Relaxed structures: amorphous SiO2/HfO2 with an oxide layer of 50% Ba and 50% Sm

Each slab has the added oxide between SiO2 below and HfO2 above. Learned potentials melted, quenched and relaxed it. DFT then relaxed only its middle, for up to 12 steps.

A slab (Ba4Hf24O106Si24Sm4), relaxed in r2SCAN:
162
Lattice="10.5 0 0 0 10.5 0 0 0 30" pbc="T T F"
O 0.076 7.246 5.377
O 2.615 6.814 5.553
O 7.717 6.801 5.907
O 5.443 2.107 6.044
O 3.907 4.44 5.958
O 1.752 9.341 6.019
O 6.523 4.466 6.095
Si 1.427 7.761 6.129
O 3.986 0.092 6.203
O 5.176 6.732 6.196
Si 9.23 7.217 6.306
Si 3.738 6.014 6.386
O 6.92 10.473 6.389
Si 5.208 3.607 6.521
O 9.103 8.836 6.492
Si 5.449 0.635 6.723
Si 6.545 5.991 6.662
Si 2.524 10.424 6.951
O 1.488 1.186 7.177
Si 8.323 10.082 7.16
O 9.348 0.839 7.362
O 10.342 3.313 7.391
O 9.539 5.99 7.351
O 1.266 7.563 7.745
Si 0.108 1.765 7.871
O 3.376 6.123 7.971
O 5.057 3.62 8.137
Si 10.142 4.735 8.171
O 5.37 0.556 8.343
O 6.45 5.825 8.313
O 2.964 9.984 8.47
O 7.96 9.428 8.586
Si 2.001 6.512 8.742
O 1.083 5.178 8.782
Si 5.653 4.68 9.2
Si 4.172 0.146 9.348
O 0.516 1.636 9.44
O 9.344 4.521 9.598
O 6.777 3.868 10.047
Si 8.296 9.413 10.133
O 4.486 5.058 10.199
O 2.177 7.187 10.176
O 4.616 9.304 10.199
O 8.961 7.998 10.448
O 9.28 0.13 10.515
O 4.035 1.302 10.505
O 1.214 9.67 10.559
Si 0.352 0.565 10.714
Ba 2.51 3.615 10.763
O 7.009 9.687 11.056
Si 9.431 4.597 11.25
Si 1.636 8.271 11.272
Si 5.554 9.131 11.51
Si 6.753 3.702 11.637
O 0.391 4.371 11.82
Si 4.742 1.352 12.037
O 6.113 2.237 12.021
O 8.357 3.518 11.955
O 8.855 5.968 11.958
Si 9.292 7.538 11.989
O 0.554 1.313 12.066
O 0.425 7.541 12.05
O 5.705 7.659 12.158
O 2.769 8.503 12.403
O 6.052 4.908 12.451
O 5.091 10.35 12.526
O 3.649 2.142 12.899
Ba 8.695 0.834 13.119
Si 5.48 6.304 13.087
O 8.663 8.484 13.087
O 3.827 6.265 13.334
Si 3.083 7.707 13.802
Ba 0.711 4.964 14.281
Si 3.556 2.302 14.587
O 6.064 6.352 14.585
O 1.774 7.31 14.645
O 4.13 8.481 14.718
O 3.284 3.876 14.814
O 2.403 1.363 15.162
O 4.95 1.667 15.162
O 8.115 0.592 15.453
Ba 7.658 8.303 15.476
Sm 4.344 5.45 15.932
O 9.835 6.843 15.851
Sm 3.691 10.222 16.016
Sm 6.706 1.523 16.672
O 2.142 5.683 16.707
Hf 0.974 7.303 16.663
O 1.984 9.088 16.948
O 5.513 3.861 16.973
O 5.766 9.93 16.969
O 3.749 0.375 18.579
O 0.219 2.994 18.605
O 7.61 2.99 18.578
Sm 2.062 4.378 18.596
O 4.194 5.513 18.605
O 0.187 5.639 18.635
O 0.272 8.197 18.57
O 7.508 8.323 18.643
O 7.551 0.355 18.726
O 7.547 5.553 18.714
O 4.003 8.316 18.699
O 0.39 0.211 18.838
Hf 5.914 4.338 18.841
Hf 5.732 9.437 18.922
Hf 2.14 9.452 18.939
Hf 9.197 4.21 19.139
Hf 9.185 9.49 19.162
O 5.498 2.682 19.965
O 2.342 2.657 20.077
Hf 0.475 1.677 20.19
Hf 7.446 1.656 20.236
Hf 3.98 6.848 20.18
Hf 0.421 6.859 20.249
Hf 7.448 6.905 20.247
Hf 3.885 1.44 20.281
O 2.149 7.979 20.337
O 5.729 7.965 20.449
O 5.698 0.212 20.636
O 9.174 2.781 20.597
O 2.162 5.507 20.604
O 9.197 8.052 20.573
O 2.19 0.194 20.726
O 9.137 0.266 20.73
O 5.748 5.458 20.689
O 9.202 5.488 20.738
O 7.439 6.626 22.349
O 0.442 1.385 22.37
O 3.933 1.385 22.369
O 7.439 1.38 22.367
O 0.445 6.632 22.351
O 3.928 6.633 22.352
O 7.441 9.353 22.546
O 0.441 4.103 22.562
O 3.941 4.104 22.563
O 7.44 4.098 22.553
O 0.443 9.357 22.552
O 3.939 9.357 22.552
Hf 2.19 5.22 22.841
Hf 5.691 5.214 22.836
Hf 9.191 5.214 22.836
Hf 2.191 10.476 22.85
Hf 5.691 10.47 22.845
Hf 9.192 10.47 22.845
Hf 0.442 7.88 23.937
Hf 3.939 7.882 23.938
Hf 7.441 7.879 23.932
Hf 0.44 2.633 23.957
Hf 3.94 2.634 23.956
Hf 7.44 2.631 23.953
O 2.189 1.338 24.332
O 5.691 1.335 24.322
O 9.19 1.333 24.325
O 2.189 6.588 24.316
O 5.689 6.586 24.303
O 9.192 6.583 24.304
O 2.19 3.782 24.375
O 5.694 3.78 24.375
O 9.187 3.778 24.374
O 2.191 9.03 24.369
O 5.693 9.026 24.364
O 9.189 9.023 24.362

A slab (Ba4Hf24O106Si24Sm4), relaxed in r2SCAN:
162
Lattice="10.5 0 0 0 10.5 0 0 0 30" pbc="T T F"
O 3.533 9.895 5.413
O 1.272 0.677 5.502
O 3.287 2.171 5.469
O 3.229 7.18 5.762
O 9.991 2.781 5.856
Si 2.821 0.724 6.016
O 2.45 4.68 5.98
O 9.232 0.253 6.205
O 5.011 3.895 6.157
Si 0.002 1.269 6.263
O 7.404 2.807 6.312
Si 3.462 3.5 6.376
Si 3.416 8.642 6.444
Si 2.376 6.126 6.674
Si 8.826 3.444 6.784
O 0.836 6.633 6.836
O 8.62 5.064 6.883
Si 6.089 3.212 7.16
O 1.993 8.897 7.239
O 7.237 9.408 7.331
O 4.726 8.61 7.377
Si 8.752 9.887 7.505
O 3.221 0.674 7.622
O 6.768 6.92 7.576
O 9.786 8.64 7.677
O 0.48 1.343 7.822
Si 0.744 7.982 7.766
O 5.498 1.942 7.982
O 3.233 3.182 7.975
Si 7.53 5.58 7.998
Si 6.188 8.374 7.994
O 6.457 4.384 8.211
O 3.021 6.167 8.189
O 9.069 2.975 8.326
Si 3.953 1.817 8.524
O 8.807 0.345 8.824
Si 9.789 1.639 8.883
O 1.24 7.633 9.317
O 8.263 5.881 9.403
O 6.192 8.615 9.576
Si 2.644 6.765 9.665
O 3.492 1.533 10.038
O 3.829 7.787 10.137
O 10.299 1.797 10.406
O 5.974 6.257 10.689
Si 5.392 7.787 10.739
Si 7.506 5.668 10.84
O 7.446 4.03 10.98
O 2.34 5.892 10.985
O 5.693 1.855 11.118
Ba 1.752 9.632 11.178
Si 4.149 1.593 11.561
Si 9.589 1.132 11.749
O 9.776 10.059 11.725
O 8.049 1.65 11.84
Si 6.867 2.756 11.761
O 8.325 6.336 12.016
O 5.641 8.51 12.123
O 3.733 0.24 12.281
O 3.654 2.886 12.425
Si 2.642 6.192 12.636
O 2.827 7.794 12.863
O 4.098 5.424 12.977
O 10.358 1.759 13.06
O 6.106 3.433 13.065
Ba 8.076 8.628 13.155
Si 4.518 3.9 13.372
Ba 9.69 4.843 13.582
O 1.539 5.59 13.594
Sm 4.388 9.156 13.977
O 8.316 2.761 14.289
Si 9.467 1.651 14.458
O 8.85 0.191 14.719
O 5.01 0.659 14.944
O 4.549 3.746 14.971
O 5.869 7.643 14.963
Sm 6.388 2.361 15.406
O 8.459 6.85 15.369
O 10.399 2.089 15.732
Ba 3.854 5.997 16.097
Si 7.028 7.39 16.085
O 3.351 9.235 16.188
O 9.561 4.561 16.359
Hf 3.966 0.583 16.724
O 0.05 8.447 16.758
O 7.445 8.771 16.785
Si 9.667 3.043 16.891
Hf 9.917 6.555 16.874
O 2.415 1.704 16.955
O 8.214 2.234 16.986
Sm 9.089 10.175 16.968
O 6.494 6.215 17.128
O 1.332 6.008 17.289
O 5.669 1.474 17.463
Sm 1.908 8.799 18.057
O 0.072 2.939 18.248
O 8.887 6.612 18.558
O 3.282 0.154 18.721
O 3.46 7.028 18.666
O 0.431 0.026 18.771
O 8.159 0.384 18.915
Hf 1.768 1.786 18.895
Hf 7.01 2.068 18.908
O 2.756 3.709 18.943
O 5.691 3.924 18.901
O 8.221 3.744 18.973
Hf 7.099 5.452 18.962
Hf 1.963 5.637 19.191
O 0.938 7.469 19.621
O 5.551 9.062 19.993
Hf 9.558 0.29 20.334
O 5.564 1.776 20.311
Hf 4.279 3.546 20.31
O 5.962 6.189 20.295
Hf 4.406 0.071 20.416
Hf 9.676 3.558 20.378
O 0.42 5.128 20.351
Hf 9.707 7.026 20.43
Hf 4.474 7.434 20.379
O 0.389 1.928 20.536
O 3.063 1.891 20.749
O 3.309 5.431 20.822
O 8.935 8.872 20.779
O 8.322 1.949 20.869
O 8.418 5.418 20.866
O 3.106 8.975 20.904
O 4.33 0.169 22.497
O 9.582 0.16 22.511
O 4.331 3.667 22.498
O 9.584 3.661 22.514
O 4.332 7.168 22.494
O 9.583 7.163 22.514
O 1.803 0.164 22.692
O 7.056 0.173 22.704
O 1.806 3.667 22.696
O 7.058 3.67 22.702
O 1.803 7.166 22.691
O 7.06 7.171 22.703
Hf 2.923 1.916 22.979
Hf 8.174 1.919 22.998
Hf 2.922 5.418 22.978
Hf 8.175 5.419 22.998
Hf 2.922 8.916 22.976
Hf 8.174 8.922 22.997
Hf 0.342 0.162 24.091
Hf 5.582 0.172 24.086
Hf 0.343 3.663 24.093
Hf 5.584 3.67 24.085
Hf 0.342 7.164 24.093
Hf 5.584 7.171 24.083
O 4.291 8.921 24.45
O 1.493 1.913 24.51
O 4.293 1.923 24.454
O 6.734 1.923 24.52
O 9.551 1.913 24.467
O 1.489 5.418 24.51
O 4.291 5.424 24.452
O 6.731 5.421 24.515
O 9.547 5.412 24.471
O 1.491 8.911 24.51
O 6.731 8.922 24.516
O 9.547 8.92 24.47

A slab (Ba4Hf24O106Si24Sm4), relaxed in r2SCAN:
162
Lattice="10.5 0 0 0 10.5 0 0 0 29" pbc="T T F"
O 6.418 1.572 5.135
O 4.098 6.416 5.136
O 6.151 4.342 5.161
O 1.29 6.825 5.18
O 8.534 3.008 5.308
O 9.166 7.465 5.28
O 7.341 9.453 5.442
O 0.769 2.7 5.707
Si 6.956 3.012 5.704
O 6.619 6.899 5.712
O 4.811 10.078 5.7
O 10.021 4.987 5.77
Si 5.498 5.743 5.768
Si 6.309 0.128 5.894
Si 10.364 6.546 5.91
Si 2.75 7.057 5.875
Si 7.791 7.989 5.995
Si 9.867 3.431 6.115
O 2.774 8.665 6.106
O 2.642 0.963 6.165
Si 3.431 10.082 6.529
Si 2.055 2.389 6.663
O 3.116 3.634 6.683
O 6.863 2.955 7.337
O 5.06 5.32 7.275
O 2.64 6.227 7.269
O 6.517 0.387 7.479
O 10.346 6.828 7.521
Si 3.524 4.917 7.628
O 8.091 8.083 7.602
O 9.66 3.035 7.69
O 3.594 10.123 8.135
O 1.585 2.335 8.221
Si 6.589 1.735 8.365
Si 9.029 7.041 8.441
O 8.13 5.674 8.615
Si 0.151 2.706 8.933
O 5.109 2.128 9.019
O 3.516 4.354 9.148
O 7.477 1.343 9.633
O 6.064 4.435 9.559
O 9.989 1.476 9.72
Si 3.606 9.554 9.652
Si 4.769 3.534 9.801
O 5.117 8.882 9.786
Si 7.178 5.478 9.878
O 9.516 7.671 9.855
O 0.359 3.95 9.971
O 2.565 8.437 10.222
O 6.707 6.946 10.326
O 3.692 0.317 10.64
O 1.735 5.995 10.902
Si 9.067 1.005 10.996
Si 5.482 7.766 10.96
O 8.527 9.855 11.043
O 7.988 4.862 11.133
O 4.271 6.722 11.132
Sm 6.063 0.269 11.186
Si 0.968 4.636 11.329
Si 9.336 8.421 11.282
O 4.643 3.269 11.368
Si 2.706 7.215 11.374
O 10.429 0.89 12.008
O 8.017 1.796 11.987
O 0.193 8.818 12.062
Sm 3.02 1.722 12.22
O 5.849 8.697 12.217
O 1.743 3.606 12.267
O 10.248 5.17 12.344
O 8.63 7.287 12.264
Si 8.701 5.654 12.359
O 5.114 1.209 12.94
O 2.575 7.558 12.92
Sm 6.407 3.161 13.01
Si 0.463 10.165 13.003
O 2.011 0.02 13.301
O 7.914 5.035 13.611
Ba 9.89 2.407 14.257
O 10.075 10.243 14.325
Ba 4.113 9.197 14.354
O 7.428 1.901 14.74
Ba 1.16 6.16 14.784
O 5.467 3.485 15.225
Ba 7.88 9.476 15.291
Si 6.16 2.095 15.717
O 6.069 7.463 15.722
O 5.333 0.692 15.797
O 9.958 4.346 15.764
Sm 7.918 5.895 15.761
O 9.577 7.371 15.771
O 6.455 2.344 17.331
O 1.098 2.192 17.432
O 1.077 5.904 17.396
O 3.864 9.188 17.419
O 9.119 2.171 17.545
O 6.414 5.548 17.479
O 3.885 5.74 17.477
O 1.054 9.282 17.495
Hf 5.275 7.474 17.607
O 6.369 9.323 17.573
O 9.041 9.425 17.589
O 3.924 2.266 17.658
Hf 10.357 3.996 17.726
O 9.027 5.735 17.78
Hf 10.296 7.58 17.812
Hf 5.089 0.411 17.882
Hf 5.05 4.019 17.875
Hf 10.448 0.516 17.985
Hf 2.452 2.284 19.045
Hf 2.476 5.833 19.003
Hf 2.503 9.191 19.031
Hf 7.786 2.257 19.08
Hf 7.71 9.28 19.112
O 1.376 4.052 19.152
Hf 7.642 5.663 19.187
O 6.609 7.448 19.167
O 6.584 0.597 19.283
O 6.516 3.902 19.335
O 1.316 7.523 19.298
O 1.362 0.512 19.375
O 3.845 0.421 19.501
O 9.104 3.94 19.516
O 3.859 4.066 19.517
O 3.868 7.516 19.459
O 9.107 7.605 19.519
O 9.132 0.534 19.573
O 2.713 2.262 21.198
O 7.963 2.262 21.201
O 2.713 5.764 21.199
O 7.963 5.763 21.201
O 2.714 9.262 21.198
O 7.963 9.26 21.2
O 5.242 2.261 21.396
O 10.49 2.259 21.401
O 5.242 5.76 21.395
O 10.491 5.759 21.399
O 5.241 9.261 21.395
O 10.491 9.259 21.398
Hf 4.13 0.512 21.683
Hf 9.38 0.507 21.686
Hf 4.13 4.012 21.682
Hf 9.379 4.008 21.687
Hf 4.129 7.511 21.681
Hf 9.379 7.508 21.686
Hf 1.466 2.258 22.786
Hf 6.715 2.26 22.786
Hf 1.466 5.758 22.786
Hf 6.716 5.76 22.786
Hf 1.467 9.257 22.785
Hf 6.715 9.26 22.785
O 0.321 0.507 23.211
O 2.763 0.51 23.155
O 5.57 0.511 23.208
O 8.012 0.509 23.158
O 0.321 4.009 23.214
O 2.762 4.011 23.154
O 5.57 4.012 23.209
O 8.011 4.012 23.16
O 0.323 7.508 23.211
O 2.763 7.511 23.157
O 5.571 7.511 23.207
O 8.012 7.511 23.16

A slab (Ba4Hf24O106Si24Sm4), relaxed in r2SCAN:
162
Lattice="10.5 0 0 0 10.5 0 0 0 30" pbc="T T F"
O 2.559 4.74 5.434
O 4.433 6.752 5.447
O 5.259 4.156 5.503
O 10.474 4.151 5.771
Si 4.066 5.213 5.881
O 2.59 8.597 5.88
O 5.133 9.379 5.943
O 5.955 1.586 5.988
O 7.864 3.404 6.181
O 10.284 9.016 6.158
Si 4.122 8.143 6.287
Si 6.244 3.152 6.368
Si 1.242 4.993 6.385
O 0.971 6.608 6.417
O 7.634 10.082 6.445
Si 6.064 0.06 6.602
Si 1.165 8.214 6.588
Si 9.262 3.897 6.846
Si 8.955 9.348 7.084
O 3.843 5.244 7.48
O 9.126 5.378 7.487
O 8.441 7.936 7.658
O 5.896 3.523 7.914
O 1.379 4.453 7.937
O 4.256 7.725 7.885
O 5.434 0.229 8.102
O 9.848 2.943 8.06
O 1.408 8.662 8.121
O 6.817 6.023 8.261
Si 8.358 6.497 8.338
O 9.446 10.3 8.298
Si 3.867 6.323 8.674
Si 0.545 3.571 9.034
Si 6.134 4.733 8.975
O 2.541 6.732 9.521
Si 2.016 8.292 9.581
Si 6.003 10.469 9.614
Si 8.92 0.252 9.75
O 7.423 0.806 9.697
O 4.859 5.473 9.688
O 1.703 2.814 9.859
O 7.31 4.14 9.938
O 8.774 6.389 9.908
O 3.235 9.224 10.019
O 10.129 4.295 10.236
O 6.224 9.011 10.161
O 4.909 0.755 10.541
O 9.841 1.365 10.492
Si 8.619 4.872 10.532
O 9.059 9.428 10.715
O 0.962 8.32 10.841
Si 3.737 10.31 11.129
O 2.428 0.733 11.292
Si 2.122 2.281 11.345
Si 10.259 8.991 11.753
O 3.342 3.006 12.021
Si 10.087 1.404 12.128
O 8.329 4.929 12.115
O 0.819 2.481 12.324
O 3.316 5.535 12.367
Ba 7.15 8.779 12.466
O 4.191 9.598 12.477
O 0.118 10.391 12.519
Ba 0.671 5.795 12.623
O 5.606 4.018 12.69
O 9.71 7.899 12.759
Si 3.982 4.187 12.919
O 8.847 1.861 12.982
Si 6.932 4.931 13.064
O 6.337 6.428 13.131
Sm 4.013 7.52 13.181
O 2.031 7.132 14.395
O 3.577 4.11 14.519
O 7.505 4.353 14.465
O 5.014 7.92 14.961
Sm 8.418 2.354 15.097
O 8.009 0.03 15.152
O 2.268 9.346 15.85
Ba 5.751 5.728 15.863
Si 1.937 7.711 15.876
Ba 5.414 10.112 15.869
O 0.057 2.955 16.334
O 2.84 1.462 16.393
Sm 2.332 3.731 16.378
Sm 9.114 9.238 16.421
O 6.661 2.155 16.515
O 0.417 7.523 16.53
Si 1.963 0.15 16.754
O 2.991 6.987 16.89
O 7.404 7.885 16.889
O 0.376 0.338 16.974
O 4.268 3.56 17.901
Hf 10.256 2.096 18.087
O 8.585 0.571 18.217
O 8.593 3.206 18.19
O 1.412 5.193 18.212
O 2.559 10.41 18.266
Hf 6.993 1.917 18.37
O 8.669 5.856 18.407
O 5.181 8.517 18.381
O 5.252 0.77 18.478
O 1.674 2.595 18.54
O 5.339 6.023 18.488
Hf 0.055 6.739 18.469
Hf 3.535 1.865 18.733
Hf 7.062 7.267 18.716
Hf 3.615 7.25 18.797
O 9.287 8.394 18.852
O 1.55 7.944 19.136
O 6.699 3.387 19.792
Hf 5.048 4.539 19.872
Hf 8.577 4.47 19.881
O 10.288 3.234 20.011
Hf 1.583 4.228 19.983
Hf 1.901 9.677 20.044
Hf 5.279 9.816 19.954
Hf 8.679 9.946 19.964
O 7.021 8.692 20.143
O 0.074 0.242 20.28
O 3.467 3.261 20.265
O 3.388 5.839 20.303
O 3.631 8.607 20.344
O 7.026 0.682 20.387
O 10.487 5.808 20.372
O 7.014 5.852 20.44
O 3.472 0.619 20.452
O 1.729 4.687 22.068
O 5.23 4.687 22.068
O 8.732 4.687 22.067
O 1.731 9.936 22.07
O 5.229 9.937 22.07
O 8.732 9.936 22.07
O 1.73 1.962 22.262
O 5.23 1.962 22.264
O 8.728 1.962 22.262
O 1.729 7.213 22.26
O 5.23 7.213 22.263
O 8.73 7.213 22.262
Hf 3.48 0.847 22.553
Hf 6.979 0.847 22.553
Hf 10.479 0.847 22.552
Hf 3.479 6.098 22.55
Hf 6.979 6.098 22.551
Hf 10.479 6.097 22.55
Hf 1.73 3.433 23.651
Hf 5.23 3.434 23.651
Hf 8.73 3.434 23.651
Hf 1.73 8.683 23.652
Hf 5.231 8.683 23.653
Hf 8.731 8.683 23.653
O 3.479 4.727 24.025
O 6.982 4.727 24.024
O 10.479 4.728 24.025
O 3.48 9.977 24.028
O 6.98 9.976 24.027
O 10.481 9.978 24.027
O 3.48 2.286 24.077
O 6.979 2.285 24.08
O 10.479 2.286 24.074
O 3.479 7.535 24.076
O 6.98 7.535 24.078
O 10.48 7.535 24.076

A slab (Ba4Hf24O106Si24Sm4), relaxed in r2SCAN:
162
Lattice="10.5 0 0 0 10.5 0 0 0 30" pbc="T T F"
O 8.712 0.802 5.49
O 0.924 1.578 5.605
O 3.072 6.178 5.646
O 3.571 0.845 5.657
O 9.361 3.34 5.732
O 2.744 3.464 5.746
O 8.337 8.736 5.931
O 6.132 10.405 5.888
Si 9.87 1.815 6.07
O 0.664 5.128 6.053
O 8.807 6.131 6.141
O 4.128 8.732 6.116
Si 2.43 1.911 6.174
Si 7.721 10.218 6.234
Si 2.249 4.91 6.294
Si 4.583 10.281 6.415
Si 9.651 4.77 6.476
Si 3.612 7.319 6.702
Si 8.448 7.494 6.972
O 4.711 6.505 7.58
O 9.931 1.533 7.673
O 7.008 7.413 7.666
O 2.352 7.602 7.712
O 2.51 1.845 7.801
O 7.852 10.403 7.846
O 2.392 4.998 7.919
O 4.439 0.126 8.018
O 9.295 4.494 8.048
O 9.434 7.773 8.25
O 7.606 2.42 8.342
O 6.715 4.896 8.43
Si 6.062 6.389 8.441
Si 8.604 1.15 8.527
Si 3.667 1.329 8.82
Si 7.96 3.932 8.801
Si 2.115 6.365 8.751
O 4.771 2.489 9.196
O 0.619 6.268 9.359
Si 9.872 7.218 9.709
O 5.563 6.697 9.948
O 9.082 0.787 10.024
O 2.966 6.681 10.06
O 3.141 0.521 10.152
Ba 6.05 0.189 10.317
O 8.29 3.801 10.381
O 8.587 6.498 10.399
O 10.424 8.274 10.862
O 7.144 8.643 10.914
Si 4.302 6.622 10.958
Si 9.908 0.961 11.434
O 0.995 1.181 11.412
Si 7.654 7.301 11.525
Si 2.612 0.999 11.611
O 3.96 5.2 11.716
Si 9.148 3.813 11.771
O 0.037 4.517 11.835
O 4.138 7.92 11.92
O 3.375 2.391 12.037
O 9.204 2.198 12.179
O 6.597 6.216 12.189
Si 9.936 8.65 12.408
O 9.455 10.219 12.367
Si 3.987 3.814 12.636
O 2.858 10.267 12.645
O 5.632 3.683 12.794
Ba 1.562 6.104 12.828
O 8.709 7.645 12.757
O 5.414 10.141 12.817
O 8.155 4.252 12.994
Si 4.131 9.201 13.016
Si 6.699 4.905 13.13
O 0.545 8.496 13.54
Ba 7.138 1.113 13.846
O 3.155 4.169 13.948
O 3.879 8.518 14.441
O 6.52 5.393 14.651
O 8.759 0.205 15.637
O 6.205 2.847 15.573
Sm 0.65 9.715 15.576
Si 6.249 4.432 15.95
Ba 3.243 2.87 16.307
Sm 4.218 7.428 16.422
O 4.882 5.069 16.588
O 1.127 1.152 16.74
O 2.068 8.267 16.736
O 9.908 8.539 16.949
O 7.393 4.476 17.101
O 6.211 8.369 17.126
Hf 8.065 9.469 17.127
Sm 8.124 2.213 17.156
O 6.63 0.535 17.415
Hf 0.895 7.903 18.325
O 9.165 0.374 18.404
O 2.013 6.116 18.454
O 1.869 3.131 18.59
Hf 0.667 1.312 18.669
O 4.525 2.826 18.679
O 9.819 3.1 18.657
O 4.499 6.88 18.693
O 9.973 6.382 18.776
O 4.264 9.992 18.841
Sm 5.861 4.901 18.915
O 1.19 9.868 18.946
O 8.073 8.507 18.961
Hf 5.598 1.109 19.116
Hf 0.709 4.739 19.181
Hf 5.868 8.435 19.223
O 7.191 2.381 19.279
O 6.644 6.876 20.101
O 7.66 4.761 20.155
O 1.956 8.013 20.236
O 6.706 10.204 20.162
O 2.036 1.278 20.29
Hf 3.217 2.991 20.303
Hf 3.246 6.482 20.299
Hf 8.599 6.603 20.285
Hf 2.889 9.871 20.331
Hf 8.695 10.006 20.301
Hf 8.677 3.117 20.391
O 2.06 4.743 20.634
O 9.707 1.267 20.791
O 4.536 4.735 20.755
O 9.966 4.757 20.842
O 4.533 1.353 20.86
O 4.436 8.314 20.852
O 9.681 8.322 20.878
O 3.325 3.017 22.474
O 8.579 3.035 22.473
O 3.33 6.506 22.479
O 8.582 6.534 22.472
O 3.324 10.029 22.483
O 8.576 10.023 22.481
O 0.602 3.028 22.675
O 5.853 3.026 22.661
O 0.609 6.528 22.672
O 5.855 6.522 22.663
O 0.603 10.025 22.687
O 5.848 10.027 22.677
Hf 4.733 1.277 22.963
Hf 9.99 1.278 22.965
Hf 4.734 4.772 22.957
Hf 9.989 4.78 22.959
Hf 4.741 8.271 22.961
Hf 9.989 8.275 22.97
Hf 2.073 3.024 24.062
Hf 7.318 3.03 24.053
Hf 2.073 6.52 24.064
Hf 7.323 6.525 24.053
Hf 2.074 10.024 24.071
Hf 7.321 10.027 24.061
O 3.363 1.277 24.439
O 8.609 1.284 24.427
O 3.363 4.763 24.433
O 8.61 4.784 24.424
O 3.365 8.267 24.427
O 8.613 8.276 24.437
O 0.922 1.278 24.496
O 6.171 1.283 24.486
O 0.92 4.778 24.491
O 6.168 4.776 24.483
O 0.925 8.27 24.501
O 6.174 8.273 24.485

A slab (Ba4Hf24O106Si24Sm4), relaxed in r2SCAN:
162
Lattice="10.5 0 0 0 10.5 0 0 0 30" pbc="T T F"
O 4.519 5.859 5.427
O 4.384 8.617 5.528
O 6.736 7.377 5.566
O 4.951 3.143 5.761
O 8.844 5.83 5.904
Si 5.155 7.275 5.949
O 5.227 0.574 5.963
O 8.979 3.137 6.103
O 2.621 10.382 6.215
O 0.638 4.596 6.36
Si 4.517 4.554 6.418
Si 4.161 9.939 6.435
Si 8.043 7.101 6.5
O 8.569 0.456 6.609
Si 9.541 4.578 6.619
O 9.036 8.365 6.562
O 1.422 2.11 6.67
Si 5.426 1.963 6.778
Si 8.461 1.982 7.125
O 3.075 4.313 7.111
Si 1.624 3.633 7.225
Si 1.598 0.597 7.251
O 6.899 2.22 7.344
Si 9.264 9.726 7.399
O 0.322 10.137 7.443
O 5.689 4.797 7.524
O 5.017 7.252 7.576
O 7.51 6.721 7.998
O 4.508 1.939 8.132
O 4.37 9.854 8.074
O 9.303 4.631 8.253
Si 6.006 6.187 8.297
O 9.339 2.092 8.506
O 2.257 0.732 8.729
O 1.1 3.578 8.778
Si 3.866 0.668 8.916
O 8.564 9.489 8.866
Si 10.008 3.449 9.138
O 5.804 5.95 9.872
O 4.218 0.673 10.472
Si 8.355 9.751 10.459
O 9.77 3.544 10.697
O 7.723 0.635 10.885
O 7.33 8.525 10.939
O 8.858 6.201 11.097
O 9.77 9.385 11.225
Ba 7.282 2.949 11.319
Si 5.235 6.231 11.386
O 4.241 7.4 11.601
O 3.037 2.813 11.659
Si 3.58 1.31 11.812
O 4.776 4.713 11.85
Si 7.925 7.264 11.782
Sm 0.181 5.279 11.974
O 6.583 6.48 12.349
O 2.443 0.348 12.395
Si 3.501 4.065 12.625
O 0.662 7.409 12.57
Si 10.156 8.632 12.633
O 4.926 1.355 12.761
O 2.287 5.023 12.972
O 8.657 7.992 13.101
Ba 5.3 9 13.139
O 0.241 9.841 13.606
Si 1.675 0.078 13.824
O 4.033 3.401 14.023
O 10.053 4.654 14.007
Si 5.211 2.245 14.147
O 6.699 2.833 14.176
O 2.799 9.568 14.517
O 1.545 1.389 14.732
Ba 7.603 5.72 15.041
O 5.481 7.19 15.016
Sm 1.371 5.343 15.142
O 4.883 1.267 15.404
Ba 9.684 2.357 15.586
O 2.82 7.184 15.619
Si 2.624 8.797 15.956
Si 4.44 7.152 16.201
O 7.816 0.907 16.335
O 0.108 6.611 16.336
O 8.339 8.068 16.449
Sm 2.98 1.912 16.54
O 4.161 8.815 16.694
O 1.413 9.445 16.721
Hf 6.401 2.165 16.834
O 4.673 3.376 16.808
O 1.402 3.774 16.773
O 7.721 3.781 16.903
Si 9.486 7.267 17.228
O 4.534 6.008 17.282
Sm 7.988 9.86 17.917
O 5.843 0.585 18.204
O 10.088 0.538 18.348
O 8.864 6.126 18.256
O 2.887 0.371 18.427
O 10.026 8.286 18.447
Hf 4.606 4.33 18.559
O 2.888 2.896 18.655
O 6.224 8.414 18.651
O 6.343 2.974 18.771
O 9.836 3.324 18.792
O 2.748 8.327 18.793
Hf 1.092 9.706 18.802
Hf 1.255 4.138 18.861
Hf 4.522 9.477 18.869
Hf 7.969 4.341 19.003
O 6.139 5.441 19.23
O 3.056 5.293 19.392
O 0.76 5.873 19.809
O 8.026 0.594 19.983
Hf 9.787 1.671 20.082
Hf 2.896 1.611 20.23
Hf 6.274 1.568 20.217
Hf 2.553 7.016 20.223
Hf 9.652 7.04 20.178
Hf 6.486 7.131 20.198
O 1.106 0.53 20.377
O 4.575 0.315 20.451
O 1.165 3.049 20.602
O 4.559 2.989 20.632
O 8.17 5.737 20.587
O 4.543 7.985 20.575
O 0.943 8.318 20.632
O 8.09 8.338 20.619
O 8.043 3.015 20.658
O 2.811 1.86 22.311
O 6.303 1.858 22.312
O 9.798 1.858 22.312
O 2.807 7.116 22.286
O 6.301 7.112 22.29
O 9.799 7.113 22.287
O 2.807 4.387 22.496
O 6.303 4.385 22.506
O 9.803 4.384 22.501
O 2.81 9.643 22.484
O 6.312 9.641 22.487
O 9.807 9.642 22.485
Hf 1.056 3.272 22.793
Hf 4.554 3.269 22.798
Hf 8.052 3.27 22.799
Hf 1.058 8.527 22.764
Hf 4.559 8.524 22.766
Hf 8.058 8.523 22.768
Hf 2.81 0.603 23.888
Hf 6.31 0.603 23.891
Hf 9.808 0.602 23.89
Hf 2.807 5.865 23.875
Hf 6.303 5.865 23.882
Hf 9.805 5.864 23.877
O 1.054 7.157 24.236
O 4.552 7.156 24.243
O 8.052 7.157 24.244
O 1.057 1.898 24.263
O 4.557 1.897 24.272
O 8.052 1.899 24.273
O 1.057 4.717 24.311
O 4.551 4.714 24.318
O 8.055 4.717 24.316
O 1.059 9.954 24.302
O 4.561 9.953 24.302
O 8.062 9.954 24.307
